Relaxed structures: Fm-3m MgO(100) on P-3m1 SrZn2As2(0001)

5 cells of MgO(100) on 3 of SrZn2As2(0001), with [001] along [11-20]; the film is strained by +4.4% and +0.4% in the plane and −1.0% along its normal. The learned potential PET-MAD placed the film on the substrate, for up to three pairs of terminations. DFT then relaxed up to 6 Å on each side of the interface, with the rest of the substrate held and the rest of the film rigid, and the same atoms of each slab alone.

The interface (24 As, 45 Mg, 45 O, 12 Sr and 24 Zn atoms), relaxed in r2SCAN+rVV10:
150
Lattice="4.2022 0 0 -2.1011 10.9177 0 0 0 60.48" pbc="T T F"
Zn 2.1 1.214 7.32
Zn -0.001 4.853 7.32
Zn 2.1 8.492 7.32
As -0.003 2.425 7.668
As 2.098 6.065 7.668
As -0.003 9.704 7.668
Sr 0 0.004 9.774
Sr 2.101 3.643 9.774
Sr 0 7.282 9.774
As 2.101 1.213 11.745
As 0 4.852 11.745
As 2.101 8.492 11.745
Zn 0 2.426 12.465
Zn 2.101 6.065 12.465
Zn 0 9.705 12.465
Zn 2.101 1.213 14.333
Zn 0 4.852 14.333
Zn 2.101 8.492 14.333
As 0 2.426 15.054
As 2.101 6.065 15.054
As 0 9.705 15.054
Sr 0 0 17.023
Sr 2.101 3.639 17.023
Sr 0 7.279 17.023
As 2.101 1.213 18.992
As 0 4.852 18.992
As 2.101 8.492 18.992
Zn 0 2.426 19.712
Zn 2.101 6.065 19.712
Zn 0 9.705 19.712
Zn 2.101 1.213 21.58
Zn 0 4.852 21.58
Zn 2.101 8.492 21.58
As 0 2.426 22.3
As 2.101 6.065 22.3
As 0 9.705 22.3
Sr 0 0 24.269
Sr 2.101 3.639 24.269
Sr 0 7.279 24.269
As 2.101 1.213 26.239
As 0 4.852 26.239
As 2.101 8.492 26.239
Zn 0 2.426 26.959
Zn 2.101 6.065 26.959
Zn 0 9.705 26.959
Zn 2.101 1.213 28.827
Zn 0 4.852 28.827
Zn 2.101 8.492 28.827
As 0 2.419 29.531
As 0 9.706 29.535
As 2.101 6.063 29.558
Sr 2.101 3.595 31.492
Sr -0.001 7.32 31.507
Sr 2.101 10.911 31.511
As 2.1 1.209 33.491
As -0.001 4.766 33.588
As 2.099 8.531 33.56
Zn 2.1 6.056 33.767
Zn -0.001 2.23 34.246
Zn -0.001 9.778 34.228
O -0.001 1.747 36.366
Mg 2.1 1.766 36.439
O -0.001 10.12 36.381
Mg 2.1 10.081 36.509
Mg -0.001 3.941 36.584
O 2.1 3.853 36.64
O 0 5.975 36.742
Mg 2.101 5.952 36.736
Mg -0.001 7.989 36.666
O 2.101 8.036 36.728
O 2.1 1.55 38.552
Mg -0.001 1.595 38.576
Mg -0.001 10.313 38.611
O 2.1 10.349 38.572
O -0.001 3.741 38.69
Mg 2.1 3.763 38.678
Mg 2.1 8.11 38.729
O -0.001 8.159 38.732
Mg -0.001 5.937 38.758
O 2.1 5.934 38.774
O -0.001 1.563 40.713
Mg 2.1 1.567 40.72
O -0.001 10.336 40.721
Mg 2.1 10.335 40.726
Mg -0.001 3.732 40.75
O 2.1 3.726 40.754
O -0.001 5.939 40.788
Mg 2.101 5.932 40.785
Mg -0.001 8.152 40.767
O 2.101 8.159 40.77
Mg -0.001 1.577 42.825
O 2.1 1.577 42.825
O -0.001 3.76 42.825
Mg 2.1 3.76 42.825
Mg -0.001 5.944 42.825
O 2.1 5.944 42.825
O -0.001 8.127 42.825
Mg 2.1 8.127 42.825
Mg -0.001 10.311 42.825
O 2.1 10.311 42.825
O -0.001 1.577 44.896
Mg 2.1 1.577 44.896
Mg -0.001 3.76 44.896
O 2.1 3.76 44.896
O -0.001 5.944 44.896
Mg 2.1 5.944 44.896
Mg -0.001 8.127 44.896
O 2.1 8.127 44.896
O -0.001 10.311 44.896
Mg 2.1 10.311 44.896
Mg -0.001 1.577 46.968
O 2.1 1.577 46.968
O -0.001 3.76 46.968
Mg 2.1 3.76 46.968
Mg -0.001 5.944 46.968
O 2.1 5.944 46.968
O -0.001 8.127 46.968
Mg 2.1 8.127 46.968
Mg -0.001 10.311 46.968
O 2.1 10.311 46.968
O -0.002 1.575 49.026
Mg 2.099 1.576 49.041
Mg -0.002 3.759 49.041
O 2.099 3.758 49.026
O -0.002 5.942 49.026
Mg 2.099 5.943 49.041
Mg -0.002 8.126 49.041
O 2.099 8.126 49.026
O -0.002 10.309 49.026
Mg 2.099 10.31 49.041
Mg -0.002 1.577 51.113
O 2.099 1.573 51.095
O -0.003 3.757 51.095
Mg 2.099 3.761 51.113
Mg -0.002 5.944 51.113
O 2.099 5.94 51.095
O -0.003 8.124 51.095
Mg 2.099 8.128 51.113
Mg -0.002 10.311 51.113
O 2.099 10.308 51.095
O -0.001 1.573 53.198
Mg 2.1 1.574 53.176
Mg -0.001 3.758 53.176
O 2.1 3.757 53.198
O -0.001 5.94 53.198
Mg 2.1 5.941 53.176
Mg -0.001 8.125 53.176
O 2.1 8.124 53.198
O -0.001 10.307 53.198
Mg 2.1 10.308 53.176

The strained slab of Fm-3m MgO(100) alone (45 Mg and 45 O atoms), relaxed in r2SCAN+rVV10:
90
Lattice="4.2022 0 0 -2.1011 10.9177 0 0 0 30.24" pbc="T T F"
O 0 1.571 6.802
Mg 2.102 1.571 6.846
Mg 0.001 3.755 6.846
O 2.102 3.755 6.802
O 0 5.938 6.802
Mg 2.102 5.938 6.846
Mg 0.001 8.122 6.846
O 2.102 8.122 6.802
O 0 10.305 6.802
Mg 2.102 10.305 6.846
Mg 0.001 1.571 8.896
O 2.102 1.571 8.904
O 0 3.755 8.904
Mg 2.102 3.755 8.896
Mg 0 5.938 8.896
O 2.102 5.938 8.905
O 0 8.122 8.905
Mg 2.102 8.122 8.896
Mg 0 10.305 8.896
O 2.102 10.305 8.905
O 0 1.571 10.975
Mg 2.102 1.571 10.976
Mg 0 3.755 10.976
O 2.102 3.755 10.975
O 0 5.938 10.975
Mg 2.102 5.938 10.976
Mg 0.001 8.122 10.976
O 2.102 8.122 10.975
O 0 10.306 10.975
Mg 2.102 10.306 10.976
Mg 0.001 1.572 13.049
O 2.102 1.572 13.049
O 0.001 3.755 13.049
Mg 2.102 3.755 13.049
Mg 0.001 5.939 13.049
O 2.102 5.939 13.049
O 0.001 8.122 13.049
Mg 2.102 8.122 13.049
Mg 0.001 10.306 13.049
O 2.102 10.306 13.049
O 0.001 1.572 15.12
Mg 2.102 1.572 15.12
Mg 0.001 3.755 15.12
O 2.102 3.755 15.12
O 0.001 5.939 15.12
Mg 2.102 5.939 15.12
Mg 0.001 8.122 15.12
O 2.102 8.122 15.12
O 0.001 10.306 15.12
Mg 2.102 10.306 15.12
Mg 0.001 1.572 17.191
O 2.102 1.572 17.191
O 0.001 3.755 17.191
Mg 2.102 3.755 17.191
Mg 0.001 5.939 17.191
O 2.102 5.939 17.191
O 0.001 8.122 17.191
Mg 2.102 8.122 17.191
Mg 0.001 10.306 17.191
O 2.102 10.306 17.191
O -0.001 1.57 19.25
O 2.1 3.753 19.25
O -0.001 5.937 19.25
O 2.1 8.12 19.25
O -0.001 10.304 19.25
Mg 2.1 1.57 19.265
Mg -0.001 3.754 19.265
Mg 2.1 5.938 19.265
Mg -0.001 8.121 19.265
Mg 2.1 10.305 19.265
Mg -0.001 1.572 21.337
O 2.1 1.568 21.319
O -0.001 3.752 21.319
Mg 2.1 3.756 21.337
Mg -0.001 5.939 21.337
O 2.1 5.935 21.319
O -0.002 8.119 21.319
Mg 2.1 8.123 21.337
Mg -0.001 10.306 21.337
O 2.1 10.303 21.319
O 0 1.568 23.422
Mg 2.101 1.569 23.399
Mg 0 3.752 23.399
O 2.101 3.752 23.422
O 0 5.935 23.422
Mg 2.101 5.936 23.399
Mg 0 8.12 23.399
O 2.101 8.119 23.422
O 0 10.302 23.422
Mg 2.101 10.303 23.399
